Relaxed structures from a DFT study of an adatom of Mo on free-standing monolayer 2H-MoTe2

They can include metastable forms and reference structures, such as a clean host or a free molecule. Learned potentials proposed many of the starting structures, and made any amorphous part.

A slab (Mo37Te72, charge +2, net moment 4 μB), relaxed in r2SCAN+rVV10:
109
Lattice="21.2375 0 0 -10.6187 18.3922 0 0 0 20" pbc="T T F"
Te 0.005 2.044 7.349
Te 3.539 2.048 7.329
Te 7.081 2.047 7.316
Te 10.621 2.048 7.329
Te 14.155 2.047 7.347
Te -1.764 5.098 7.345
Te 1.776 5.106 7.332
Te 5.312 5.109 7.313
Te 8.846 5.112 7.315
Te 12.387 5.107 7.33
Te 15.924 5.096 7.344
Te -3.536 8.162 7.33
Te 0.004 8.171 7.316
Te 3.542 8.174 7.316
Te 7.081 8.174 7.313
Te 10.618 8.173 7.316
Te 14.157 8.173 7.317
Te -5.309 11.237 7.316
Te -1.767 11.239 7.317
Te 1.776 11.239 7.316
Te 5.316 11.238 7.332
Te 8.846 11.24 7.329
Te 12.39 11.241 7.316
Te -7.088 14.312 7.326
Te -3.537 14.308 7.316
Te 0.013 14.31 7.329
Te 3.553 14.307 7.345
Te 7.082 14.302 7.349
Te 10.609 14.305 7.344
Te -8.853 17.381 7.344
Te -5.309 17.371 7.315
Te -1.768 17.374 7.317
Te 1.781 17.382 7.344
Te 17.702 2.024 7.427
Te 5.329 17.379 7.427
Te 8.831 17.382 7.425
Mo 3.557 0.003 9.126
Mo 7.077 0.002 9.113
Mo 10.61 0.001 9.126
Mo 1.774 3.067 9.141
Mo 5.315 3.071 9.117
Mo 8.847 3.073 9.116
Mo 12.384 3.069 9.139
Mo 0.009 6.14 9.128
Mo 3.552 6.135 9.118
Mo 7.075 6.134 9.113
Mo 10.612 6.131 9.117
Mo 14.155 6.14 9.127
Mo 17.696 6.121 9.138
Mo -1.76 9.196 9.116
Mo 1.77 9.197 9.115
Mo 5.313 9.185 9.118
Mo 8.848 9.191 9.117
Mo 12.387 9.198 9.114
Mo 15.926 9.194 9.116
Mo 10.626 12.247 9.126
Mo -7.077 12.261 9.115
Mo -3.54 12.263 9.112
Mo 0.006 12.255 9.116
Mo 3.537 12.251 9.128
Mo 7.081 12.259 9.14
Mo -5.307 15.328 9.115
Mo -1.767 15.332 9.116
Mo 1.778 15.335 9.138
Mo 12.383 15.331 9.136
Mo 0.03 0.023 9.168
Mo 14.134 0.031 9.169
Mo -1.728 3.078 9.171
Mo 15.89 3.073 9.169
Mo 5.32 15.286 9.171
Mo 8.845 15.292 9.168
Mo 17.697 0.002 9.251
Te 3.561 2.048 10.924
Te 7.081 2.045 10.913
Te 10.599 2.048 10.922
Te -1.748 5.149 10.942
Te 1.788 5.124 10.923
Te 5.316 5.111 10.917
Te 8.842 5.114 10.914
Te 12.376 5.125 10.922
Te 15.907 5.146 10.942
Te -3.537 8.184 10.916
Te 0.007 8.186 10.921
Te 3.541 8.175 10.915
Te 7.082 8.169 10.917
Te 10.619 8.174 10.913
Te 14.154 8.187 10.918
Te -5.306 11.24 10.911
Te -1.771 11.242 10.911
Te 1.764 11.23 10.92
Te 5.306 11.219 10.923
Te 8.857 11.221 10.924
Te 12.4 11.231 10.918
Te -7.07 14.301 10.917
Te -3.537 14.304 10.911
Te -0.006 14.3 10.916
Te 3.516 14.268 10.942
Te 10.645 14.266 10.94
Te -8.801 17.368 10.94
Te -5.295 17.366 10.919
Te -1.782 17.37 10.918
Te 1.729 17.371 10.942
Te 0.038 2.061 10.967
Te 14.123 2.065 10.967
Te 17.7 2.164 10.976
Te 7.084 14.266 10.967
Te 5.206 17.309 10.976
Te 8.952 17.312 10.976
Mo 17.692 0.004 12.687

A slab (Mo37Te72, charge +2, net moment 4 μB), relaxed in r2SCAN+rVV10:
109
Lattice="21.2375 0 0 -10.6187 18.3922 0 0 0 20" pbc="T T F"
Te 0.006 2.046 7.346
Te 3.543 2.047 7.329
Te 7.083 2.043 7.313
Te 10.624 2.047 7.329
Te 14.16 2.043 7.349
Te -1.761 5.096 7.342
Te 1.775 5.104 7.326
Te 5.315 5.109 7.31
Te 8.853 5.107 7.31
Te 12.389 5.103 7.328
Te 15.926 5.098 7.343
Te -3.538 8.16 7.324
Te 0.004 8.172 7.313
Te 3.546 8.171 7.313
Te 7.082 8.169 7.31
Te 10.621 8.172 7.313
Te 14.161 8.171 7.313
Te -5.309 11.239 7.313
Te -1.764 11.237 7.313
Te 1.774 11.238 7.313
Te 5.316 11.238 7.326
Te 8.848 11.236 7.328
Te 12.387 11.237 7.314
Te -7.087 14.31 7.328
Te -3.538 14.305 7.314
Te 0.013 14.312 7.325
Te 3.556 14.305 7.342
Te 7.081 14.298 7.346
Te 10.608 14.307 7.342
Te -8.855 17.379 7.343
Te -5.307 17.374 7.314
Te -1.764 17.371 7.313
Te 1.779 17.378 7.343
Te 17.7 2.022 7.423
Te 5.329 17.38 7.423
Te 8.837 17.378 7.425
Mo 3.552 -0.001 9.125
Mo 7.085 -0.002 9.112
Mo 10.608 0.002 9.125
Mo 1.777 3.066 9.137
Mo 5.321 3.072 9.114
Mo 8.845 3.069 9.115
Mo 12.39 3.065 9.139
Mo -3.534 6.121 9.134
Mo 0.012 6.141 9.124
Mo 3.548 6.128 9.113
Mo 7.086 6.126 9.11
Mo 10.614 6.132 9.115
Mo 14.152 6.14 9.125
Mo -5.31 9.196 9.113
Mo -1.766 9.193 9.113
Mo 1.774 9.193 9.11
Mo 5.317 9.19 9.113
Mo 8.849 9.184 9.114
Mo 12.393 9.192 9.112
Mo 3.537 12.248 9.124
Mo -3.535 12.259 9.109
Mo 0.006 12.26 9.113
Mo 7.082 12.254 9.137
Mo 10.626 12.252 9.125
Mo 14.156 12.255 9.113
Mo -5.304 15.333 9.113
Mo -1.77 15.33 9.113
Mo 1.782 15.327 9.135
Mo 12.382 15.33 9.136
Mo 0.032 0.03 9.169
Mo 14.131 0.022 9.169
Mo -1.732 3.074 9.166
Mo 15.897 3.079 9.169
Mo 5.323 15.29 9.166
Mo 8.839 15.285 9.168
Mo 7.085 18.389 9.247
Te 3.565 2.049 10.919
Te 7.082 2.042 10.912
Te 10.601 2.048 10.921
Te -1.744 5.147 10.938
Te 1.787 5.123 10.921
Te 5.319 5.112 10.912
Te 8.848 5.11 10.914
Te 12.377 5.123 10.922
Te 15.911 5.15 10.939
Te -3.537 8.183 10.914
Te 0.007 8.187 10.915
Te 3.545 8.172 10.908
Te 7.081 8.164 10.912
Te 10.621 8.173 10.911
Te 14.158 8.186 10.917
Te -5.305 11.241 10.908
Te -1.767 11.239 10.908
Te 1.764 11.227 10.915
Te 5.306 11.218 10.921
Te 8.858 11.216 10.919
Te 12.398 11.226 10.916
Te -7.067 14.299 10.913
Te -3.537 14.301 10.908
Te -0.006 14.3 10.914
Te 3.521 14.265 10.939
Te 10.644 14.266 10.941
Te -8.802 17.368 10.941
Te -5.293 17.369 10.917
Te -1.779 17.366 10.917
Te 1.726 17.365 10.939
Te 0.038 2.066 10.966
Te 14.128 2.062 10.965
Te 17.701 2.158 10.973
Te 7.079 14.261 10.966
Te 5.212 17.311 10.973
Te 8.955 17.31 10.972
Mo 7.088 18.386 12.69

A slab (Mo37Te72, charge +1, net moment 5 μB), relaxed in r2SCAN+rVV10:
109
Lattice="21.2375 0 0 -10.6187 18.3922 0 0 0 20" pbc="T T F"
Te 3.54 2.048 7.348
Te 7.081 2.047 7.334
Te 10.622 2.048 7.347
Te 1.774 5.106 7.347
Te 5.312 5.11 7.333
Te 8.849 5.11 7.333
Te 12.387 5.106 7.347
Te -3.538 8.163 7.346
Te 0.004 8.173 7.335
Te 3.544 8.173 7.334
Te 7.081 8.173 7.333
Te 10.617 8.173 7.334
Te 14.157 8.173 7.335
Te -5.309 11.239 7.334
Te -1.767 11.239 7.334
Te 1.774 11.238 7.334
Te 5.315 11.239 7.347
Te 8.846 11.239 7.347
Te 12.388 11.239 7.335
Te -7.087 14.311 7.346
Te -3.538 14.307 7.334
Te 0.011 14.311 7.346
Te -5.308 17.374 7.335
Te -1.768 17.374 7.335
Te 0.005 2.046 7.368
Te 14.157 2.046 7.368
Te 17.699 2.025 7.444
Te -1.763 5.1 7.36
Te 15.924 5.1 7.36
Te 3.551 14.305 7.36
Te 7.081 14.301 7.368
Te 10.61 14.305 7.359
Te -8.852 17.38 7.36
Te 1.776 17.38 7.36
Te 5.327 17.38 7.444
Te 8.834 17.38 7.445
Mo 3.553 0.002 9.142
Mo 7.081 0.003 9.13
Mo 10.609 0.002 9.142
Mo 5.315 3.07 9.133
Mo 8.846 3.07 9.133
Mo 0.009 6.14 9.142
Mo 3.547 6.132 9.133
Mo 7.081 6.131 9.13
Mo 10.614 6.133 9.133
Mo 14.152 6.14 9.142
Mo -1.764 9.196 9.132
Mo 1.773 9.195 9.13
Mo 5.313 9.19 9.133
Mo 8.849 9.19 9.133
Mo 12.388 9.195 9.13
Mo 15.926 9.196 9.132
Mo -3.538 12.262 9.128
Mo 0.004 12.258 9.132
Mo 3.537 12.25 9.142
Mo 10.625 12.251 9.142
Mo 14.158 12.258 9.132
Mo -5.306 15.331 9.132
Mo -1.77 15.331 9.132
Mo 0.035 0.023 9.184
Mo 14.127 0.023 9.184
Mo -1.732 3.082 9.184
Mo 1.776 3.069 9.156
Mo 12.385 3.069 9.156
Mo 15.894 3.082 9.184
Mo 17.699 6.123 9.152
Mo 7.08 12.256 9.156
Mo 1.779 15.332 9.152
Mo 5.315 15.287 9.184
Mo 8.847 15.286 9.184
Mo 12.382 15.331 9.152
Mo 17.699 0 9.266
Te 3.561 2.048 10.938
Te 7.081 2.045 10.928
Te 10.6 2.048 10.938
Te 1.785 5.124 10.938
Te 5.316 5.112 10.929
Te 8.845 5.112 10.929
Te 12.376 5.124 10.938
Te -3.538 8.185 10.93
Te 0.007 8.187 10.932
Te 3.542 8.174 10.928
Te 7.081 8.168 10.929
Te 10.619 8.174 10.928
Te 14.154 8.187 10.932
Te -5.306 11.241 10.925
Te -1.77 11.241 10.925
Te 1.763 11.229 10.932
Te 5.305 11.22 10.938
Te 8.857 11.22 10.937
Te 12.398 11.229 10.932
Te -7.069 14.3 10.929
Te -3.538 14.303 10.925
Te -0.007 14.3 10.93
Te -5.294 17.369 10.932
Te -1.782 17.369 10.932
Te 0.035 2.063 10.978
Te 14.126 2.063 10.978
Te 17.699 2.169 10.989
Te -1.747 5.151 10.956
Te 15.908 5.151 10.956
Te 3.515 14.266 10.955
Te 7.081 14.266 10.978
Te 10.646 14.266 10.956
Te 5.202 17.308 10.988
Te 8.959 17.307 10.987
Te -8.801 17.368 10.956
Te 1.724 17.368 10.956
Mo 17.701 0 12.667

A slab (Mo37Te72, charge +1, net moment 5 μB), relaxed in r2SCAN+rVV10:
109
Lattice="21.2375 0 0 -10.6187 18.3922 0 0 0 20" pbc="T T F"
Te 0.01 2.05 7.248
Te 3.546 2.049 7.221
Te 7.082 2.045 7.209
Te 10.617 2.045 7.21
Te 14.153 2.049 7.221
Te 17.689 2.049 7.247
Te -1.77 5.107 7.225
Te 1.778 5.112 7.22
Te 5.312 5.11 7.213
Te 8.849 5.11 7.207
Te 12.387 5.111 7.212
Te 15.922 5.112 7.221
Te -3.541 8.169 7.218
Te 0.002 8.169 7.218
Te 3.542 8.176 7.21
Te 7.081 8.174 7.207
Te 10.618 8.174 7.207
Te 14.156 8.176 7.21
Te -5.31 11.239 7.212
Te -1.769 11.237 7.212
Te 1.772 11.239 7.212
Te 5.31 11.237 7.21
Te 8.849 11.237 7.213
Te 12.389 11.237 7.21
Te -7.084 14.306 7.219
Te -3.541 14.306 7.212
Te 0.002 14.306 7.212
Te 3.546 14.306 7.218
Te 7.081 14.297 7.22
Te 10.618 14.297 7.22
Te -8.85 17.371 7.224
Te -5.313 17.375 7.218
Te -1.769 17.372 7.212
Te 1.774 17.375 7.218
Te 5.311 17.371 7.225
Te 8.849 17.359 7.248
Mo 3.537 0.005 9.02
Mo 7.081 0.005 9.008
Mo 10.618 0.004 9.008
Mo 14.161 0.004 9.02
Mo -1.77 3.079 9.032
Mo 1.799 3.083 9.027
Mo 5.319 3.067 9.012
Mo 8.849 3.068 9.005
Mo 12.38 3.068 9.012
Mo 15.901 3.082 9.027
Mo 0.003 6.125 9.02
Mo 3.546 6.138 9.012
Mo 7.082 6.133 9.005
Mo 10.617 6.133 9.005
Mo 14.153 6.137 9.012
Mo 17.696 6.126 9.02
Mo -1.769 9.194 9.01
Mo 1.775 9.195 9.009
Mo 5.313 9.195 9.005
Mo 8.849 9.193 9.005
Mo 12.386 9.195 9.005
Mo 15.924 9.195 9.009
Mo -3.54 12.261 9.006
Mo 0.002 12.261 9.006
Mo 3.543 12.258 9.009
Mo 7.076 12.253 9.012
Mo 10.623 12.253 9.012
Mo 14.156 12.258 9.009
Mo -5.311 15.328 9.01
Mo -1.769 15.328 9.006
Mo 1.772 15.329 9.01
Mo 5.316 15.327 9.02
Mo 8.849 15.293 9.027
Mo 12.383 15.328 9.02
Mo -10.605 18.385 9.031
Mo 7.067 18.386 9.032
Te 3.569 2.047 10.817
Te 7.089 2.045 10.806
Te 10.61 2.045 10.806
Te 14.13 2.047 10.816
Te 0.023 2.057 10.806
Te 17.676 2.056 10.81
Te -1.769 5.126 10.822
Te 1.788 5.132 10.817
Te 5.32 5.115 10.804
Te 8.849 5.111 10.801
Te 12.379 5.115 10.805
Te 15.911 5.132 10.817
Te -3.542 8.181 10.807
Te 0.004 8.181 10.806
Te 3.546 8.182 10.806
Te 7.082 8.173 10.802
Te 10.617 8.173 10.802
Te 14.153 8.181 10.806
Te -5.308 11.24 10.803
Te -1.769 11.241 10.802
Te 1.77 11.24 10.803
Te 5.307 11.231 10.806
Te 8.849 11.229 10.804
Te 12.392 11.231 10.806
Te -7.075 14.299 10.806
Te -3.538 14.305 10.802
Te -0.001 14.305 10.802
Te 3.536 14.299 10.806
Te 7.068 14.279 10.817
Te 10.63 14.279 10.817
Te 8.849 17.344 10.807
Te -8.834 17.362 10.822
Te -5.302 17.37 10.806
Te -1.769 17.37 10.802
Te 1.763 17.37 10.806
Te 5.295 17.362 10.821
Mo 19.478 1.018 12.793

A slab (Mo37Te72, net moment 6 μB), relaxed in r2SCAN+rVV10:
109
Lattice="21.2375 0 0 -10.6187 18.3922 0 0 0 20" pbc="T T F"
Te 3.543 2.046 7.249
Te 7.079 2.044 7.238
Te 10.62 2.044 7.23
Te 14.161 2.044 7.239
Te 17.697 2.046 7.249
Te -1.77 5.103 7.249
Te 1.772 5.102 7.249
Te 5.31 5.108 7.238
Te 8.85 5.109 7.228
Te 12.39 5.11 7.228
Te 15.93 5.109 7.238
Te -3.537 8.176 7.232
Te 0.001 8.168 7.241
Te 3.54 8.175 7.233
Te 7.08 8.175 7.23
Te 10.62 8.175 7.228
Te 14.16 8.175 7.23
Te -5.307 11.241 7.232
Te -1.769 11.241 7.234
Te 1.772 11.24 7.234
Te 5.31 11.241 7.232
Te 8.851 11.242 7.238
Te 12.389 11.242 7.238
Te -7.085 14.308 7.249
Te -3.545 14.31 7.241
Te 0.001 14.306 7.234
Te 3.547 14.31 7.241
Te 7.088 14.308 7.249
Te 10.62 14.302 7.248
Te -5.314 17.376 7.249
Te -1.769 17.371 7.233
Te 1.771 17.37 7.232
Te 5.316 17.376 7.249
Te 0.001 2.029 7.301
Te -8.862 17.379 7.301
Te 8.863 17.379 7.301
Mo 7.088 0 9.033
Mo 10.62 0.001 9.026
Mo 14.151 -0.001 9.033
Mo 5.315 3.069 9.039
Mo 8.853 3.068 9.025
Mo 12.386 3.068 9.025
Mo 15.925 3.069 9.039
Mo -3.542 6.14 9.033
Mo 0.002 6.128 9.043
Mo 3.544 6.139 9.033
Mo 7.084 6.133 9.025
Mo 10.62 6.132 9.022
Mo 14.156 6.133 9.025
Mo -5.308 9.197 9.026
Mo -1.77 9.198 9.03
Mo 1.773 9.198 9.029
Mo 5.311 9.197 9.026
Mo 8.851 9.193 9.025
Mo 12.389 9.193 9.025
Mo -7.072 12.256 9.033
Mo -3.539 12.261 9.029
Mo 0.002 12.263 9.028
Mo 3.541 12.261 9.029
Mo 7.075 12.255 9.033
Mo 10.62 12.257 9.039
Mo -5.312 15.33 9.043
Mo -1.767 15.329 9.03
Mo 1.77 15.329 9.029
Mo 5.315 15.33 9.043
Mo 0 0.001 9.113
Mo 3.564 0.024 9.057
Mo 17.675 0.024 9.057
Mo 1.803 3.076 9.056
Mo 19.437 3.075 9.057
Mo 8.859 15.295 9.056
Mo 12.381 15.295 9.056
Te 7.092 2.047 10.826
Te 10.62 2.045 10.82
Te 14.148 2.047 10.825
Te -1.781 5.132 10.84
Te 1.784 5.131 10.84
Te 5.319 5.118 10.826
Te 8.853 5.111 10.819
Te 12.387 5.112 10.819
Te 15.921 5.119 10.826
Te -3.541 8.182 10.826
Te 0.002 8.181 10.827
Te 3.544 8.182 10.825
Te 7.082 8.174 10.82
Te 10.62 8.171 10.819
Te 14.159 8.175 10.82
Te -5.303 11.235 10.826
Te -1.767 11.241 10.823
Te 1.77 11.241 10.823
Te 5.306 11.234 10.825
Te 8.847 11.229 10.825
Te 12.393 11.229 10.825
Te -7.066 14.284 10.84
Te -3.534 14.303 10.827
Te 0.001 14.305 10.823
Te 3.536 14.303 10.826
Te 7.068 14.284 10.839
Te -5.284 17.371 10.84
Te -1.761 17.37 10.826
Te 1.764 17.37 10.826
Te 5.285 17.371 10.84
Te 0.001 2.117 10.877
Te 3.567 2.06 10.859
Te 17.673 2.06 10.86
Te 10.62 14.275 10.86
Te -8.785 17.335 10.877
Te 8.787 17.334 10.877
Mo 0 0 12.772

A slab (Mo37Te72, net moment 6 μB), relaxed in r2SCAN+rVV10:
109
Lattice="21.2375 0 0 -10.6187 18.3922 0 0 0 20" pbc="T T F"
Te 3.544 2.041 7.119
Te 7.082 2.04 7.114
Te 10.618 2.041 7.114
Te 14.156 2.041 7.119
Te -1.769 5.098 7.141
Te 1.77 5.113 7.119
Te 5.309 5.108 7.114
Te 8.85 5.108 7.11
Te 12.391 5.108 7.114
Te 15.93 5.113 7.119
Te -3.536 8.169 7.127
Te -0.001 8.17 7.127
Te 3.538 8.177 7.114
Te 7.079 8.175 7.11
Te 10.621 8.175 7.11
Te 14.161 8.177 7.115
Te -5.307 11.241 7.121
Te -1.769 11.239 7.124
Te 1.769 11.241 7.121
Te 5.307 11.24 7.114
Te 8.85 11.241 7.114
Te 12.393 11.24 7.115
Te -7.081 14.31 7.127
Te -3.54 14.306 7.124
Te 0.002 14.306 7.124
Te 3.544 14.309 7.127
Te 7.076 14.304 7.119
Te 10.624 14.304 7.118
Te -8.858 17.376 7.141
Te -5.314 17.371 7.127
Te -1.769 17.369 7.121
Te 1.776 17.371 7.127
Te 5.319 17.376 7.14
Te -0.003 2.041 7.151
Te 17.703 2.041 7.152
Te 8.85 17.375 7.152
Mo 3.54 0.003 8.926
Mo 7.081 0.001 8.915
Mo 10.619 0.001 8.915
Mo 14.16 0.003 8.926
Mo 1.791 3.078 8.909
Mo 5.317 3.065 8.91
Mo 8.85 3.066 8.907
Mo 12.384 3.065 8.91
Mo 15.908 3.077 8.911
Mo 0.003 6.129 8.926
Mo 3.542 6.136 8.91
Mo 7.081 6.132 8.904
Mo 10.618 6.132 8.904
Mo 14.157 6.136 8.91
Mo 17.696 6.128 8.926
Mo -5.31 9.197 8.915
Mo -1.769 9.197 8.92
Mo 1.772 9.197 8.914
Mo 5.311 9.196 8.907
Mo 8.85 9.194 8.904
Mo 12.389 9.196 8.908
Mo -7.078 12.26 8.915
Mo -3.539 12.262 8.918
Mo 0.001 12.262 8.917
Mo 3.541 12.26 8.914
Mo 7.076 12.257 8.91
Mo 10.624 12.258 8.91
Mo -5.308 15.327 8.92
Mo -1.769 15.327 8.917
Mo 1.77 15.327 8.92
Mo 5.314 15.327 8.926
Mo 8.851 15.302 8.91
Mo 12.385 15.326 8.926
Mo 0.002 0 8.952
Mo 17.697 -0.001 8.952
Mo -1.768 3.067 8.952
Te 7.084 2.047 10.706
Te 10.615 2.047 10.706
Te 0.018 2.053 10.746
Te 3.555 2.051 10.713
Te 14.145 2.051 10.714
Te 17.683 2.053 10.745
Te -1.769 5.123 10.732
Te 1.784 5.118 10.714
Te 5.315 5.112 10.7
Te 8.85 5.111 10.7
Te 12.384 5.112 10.701
Te 15.915 5.118 10.715
Te -3.542 8.178 10.713
Te 0.004 8.178 10.714
Te 3.545 8.177 10.706
Te 7.082 8.173 10.7
Te 10.618 8.173 10.7
Te 14.155 8.177 10.706
Te -5.309 11.239 10.71
Te -1.769 11.241 10.713
Te 1.772 11.239 10.71
Te 5.31 11.235 10.706
Te 8.85 11.234 10.7
Te 12.389 11.235 10.706
Te -7.077 14.301 10.713
Te -3.538 14.305 10.713
Te 0 14.305 10.713
Te 3.539 14.301 10.713
Te 7.079 14.289 10.714
Te 10.62 14.289 10.715
Te -8.837 17.364 10.732
Te -5.304 17.372 10.714
Te -1.769 17.372 10.71
Te 1.766 17.372 10.713
Te 5.298 17.364 10.732
Te 8.85 17.351 10.745
Mo 19.468 1.023 12.89

A slab (Mo37Te72, net moment 4 μB), relaxed in r2SCAN+rVV10:
109
Lattice="21.2375 0 0 -10.6187 18.3922 0 0 0 20" pbc="T T F"
Te 7.065 2.043 7.439
Te 10.621 2.044 7.413
Te 14.178 2.043 7.439
Te -1.773 5.121 7.448
Te 1.777 5.122 7.447
Te 5.306 5.101 7.428
Te 8.849 5.102 7.411
Te 12.393 5.102 7.411
Te 15.935 5.101 7.427
Te -3.537 8.183 7.405
Te 0.002 8.178 7.419
Te 3.54 8.183 7.405
Te 7.079 8.166 7.408
Te 10.62 8.166 7.403
Te 14.162 8.167 7.408
Te -5.303 11.239 7.403
Te -1.767 11.25 7.406
Te 1.771 11.249 7.406
Te 5.306 11.238 7.403
Te 8.846 11.232 7.428
Te 12.394 11.232 7.429
Te -7.08 14.296 7.427
Te -3.554 14.32 7.433
Te 0.002 14.316 7.408
Te 3.558 14.319 7.434
Te 7.083 14.294 7.424
Te 10.622 14.274 7.438
Te -1.774 17.377 7.417
Te 1.779 17.377 7.417
Te 5.342 17.382 7.45
Te 3.522 2.043 7.473
Te 17.72 2.043 7.471
Te 0.003 2.069 7.544
Te -5.338 17.383 7.451
Te -8.918 17.375 7.622
Te 8.925 17.373 7.625
Mo 10.622 0.003 9.209
Mo 5.303 3.073 9.245
Mo 8.855 3.064 9.213
Mo 12.387 3.064 9.212
Mo 15.94 3.074 9.245
Mo 7.082 6.127 9.208
Mo 10.621 6.127 9.202
Mo 14.159 6.127 9.208
Mo -3.55 6.163 9.219
Mo 0.002 6.154 9.236
Mo 3.553 6.163 9.22
Mo -5.304 9.2 9.2
Mo -1.77 9.209 9.204
Mo 1.774 9.209 9.204
Mo 5.308 9.199 9.2
Mo 8.85 9.176 9.203
Mo 12.391 9.176 9.203
Mo -7.049 12.249 9.216
Mo 7.052 12.248 9.216
Mo 10.619 12.237 9.23
Mo -3.538 12.256 9.205
Mo 0.002 12.272 9.201
Mo 3.542 12.255 9.205
Mo -5.329 15.331 9.239
Mo -1.761 15.334 9.21
Mo 1.766 15.334 9.21
Mo 5.334 15.331 9.239
Mo -3.533 18.384 9.228
Mo 3.539 18.383 9.227
Mo 3.584 0.028 9.292
Mo 17.656 0.029 9.29
Mo -1.8 3.126 9.286
Mo 1.804 3.129 9.286
Mo 8.844 15.174 9.272
Mo 12.394 15.181 9.273
Mo 0.006 0.154 9.447
Te 7.095 2.046 11.015
Te 10.621 2.043 11.007
Te 14.148 2.046 11.014
Te 5.322 5.132 11.017
Te 8.855 5.11 11.001
Te 12.387 5.11 11.001
Te 15.92 5.132 11.018
Te -1.798 5.2 11.042
Te 1.802 5.202 11.044
Te -3.543 8.205 11.007
Te 0.002 8.211 11.009
Te 3.546 8.205 11.007
Te 7.078 8.171 10.997
Te 10.621 8.164 11
Te 14.163 8.172 10.997
Te -5.292 11.225 11.008
Te 5.295 11.224 11.009
Te 8.835 11.207 11.002
Te 12.405 11.207 11.002
Te -1.764 11.251 10.999
Te 1.767 11.25 10.999
Te -3.529 14.3 11.002
Te 0.002 14.307 11.004
Te 3.534 14.3 11.001
Te -1.754 17.369 11.012
Te 1.76 17.369 11.012
Te 3.563 2.072 11.075
Te 17.679 2.071 11.075
Te 0.003 2.311 11.143
Te -7.037 14.24 11.058
Te 7.04 14.238 11.06
Te 10.621 14.216 11.08
Te -8.734 17.252 11.073
Te 8.742 17.251 11.066
Te -5.263 17.362 11.053
Te 5.269 17.362 11.053
Mo 0 0.056 12.597

A slab (Mo37Te72, net moment 6 μB), relaxed in r2SCAN+rVV10:
109
Lattice="21.2375 0 0 -10.6187 18.3922 0 0 0 20" pbc="T T F"
Te 3.543 2.041 7.242
Te 7.079 2.04 7.232
Te 10.62 2.039 7.222
Te 14.161 2.04 7.232
Te 17.696 2.041 7.242
Te -1.77 5.098 7.242
Te 1.773 5.097 7.242
Te 5.31 5.104 7.23
Te 8.85 5.105 7.221
Te 12.39 5.105 7.222
Te 15.93 5.104 7.23
Te -3.537 8.171 7.225
Te 0.002 8.163 7.232
Te 3.54 8.171 7.225
Te 7.08 8.171 7.223
Te 10.62 8.171 7.22
Te 14.16 8.171 7.223
Te -5.308 11.237 7.224
Te -1.769 11.236 7.226
Te 1.772 11.236 7.227
Te 5.311 11.237 7.224
Te 8.851 11.238 7.231
Te 12.389 11.238 7.232
Te -7.085 14.304 7.242
Te -3.545 14.305 7.234
Te 0.001 14.302 7.226
Te 3.548 14.305 7.234
Te 7.088 14.305 7.243
Te 10.62 14.299 7.241
Te -5.314 17.372 7.241
Te -1.769 17.366 7.226
Te 1.772 17.366 7.226
Te 5.317 17.372 7.242
Te 0.001 2.025 7.292
Te -8.862 17.375 7.295
Te 8.863 17.375 7.294
Mo 3.565 0.019 9.05
Mo 1.802 3.07 9.05
Mo 5.314 3.065 9.032
Mo 8.854 3.063 9.018
Mo 12.386 3.063 9.018
Mo 15.925 3.065 9.032
Mo 19.438 3.07 9.05
Mo -3.542 6.134 9.026
Mo 0.002 6.124 9.035
Mo 3.545 6.135 9.026
Mo 7.083 6.128 9.018
Mo 10.62 6.128 9.015
Mo 14.157 6.129 9.018
Mo -5.308 9.193 9.018
Mo -1.769 9.193 9.021
Mo 1.772 9.193 9.021
Mo 5.311 9.193 9.018
Mo 8.851 9.189 9.018
Mo 12.389 9.188 9.018
Mo -7.072 12.251 9.026
Mo -3.539 12.256 9.022
Mo 0.001 12.258 9.02
Mo 3.542 12.256 9.022
Mo 7.075 12.251 9.026
Mo 10.62 12.254 9.032
Mo -5.312 15.326 9.036
Mo -1.767 15.324 9.022
Mo 1.77 15.324 9.022
Mo 5.314 15.326 9.036
Mo 12.382 15.291 9.05
Mo -3.531 18.386 9.026
Mo 0.001 18.389 9.019
Mo 3.533 18.387 9.027
Mo 0 -0.001 9.106
Mo 17.675 0.019 9.051
Mo 8.859 15.292 9.05
Te 7.092 2.043 10.818
Te 10.62 2.041 10.814
Te 14.148 2.043 10.819
Te -1.781 5.127 10.832
Te 1.784 5.127 10.831
Te 5.319 5.114 10.819
Te 8.853 5.107 10.812
Te 12.387 5.107 10.812
Te 15.921 5.114 10.819
Te -3.541 8.178 10.817
Te 0.001 8.177 10.82
Te 3.544 8.178 10.818
Te 7.081 8.17 10.813
Te 10.62 8.167 10.812
Te 14.159 8.17 10.813
Te -5.304 11.23 10.819
Te -1.767 11.237 10.815
Te 1.77 11.237 10.815
Te 5.306 11.23 10.819
Te 8.847 11.225 10.818
Te 12.393 11.225 10.818
Te -7.065 14.28 10.833
Te -3.534 14.298 10.819
Te 0.001 14.3 10.816
Te 3.536 14.298 10.819
Te 7.068 14.28 10.832
Te -5.284 17.367 10.834
Te -1.761 17.365 10.818
Te 1.764 17.365 10.818
Te 5.286 17.367 10.834
Te 0.001 2.112 10.871
Te 3.567 2.055 10.852
Te 17.673 2.055 10.852
Te 10.62 14.272 10.853
Te -8.787 17.332 10.869
Te 8.789 17.331 10.871
Mo 0.001 -0.002 12.78
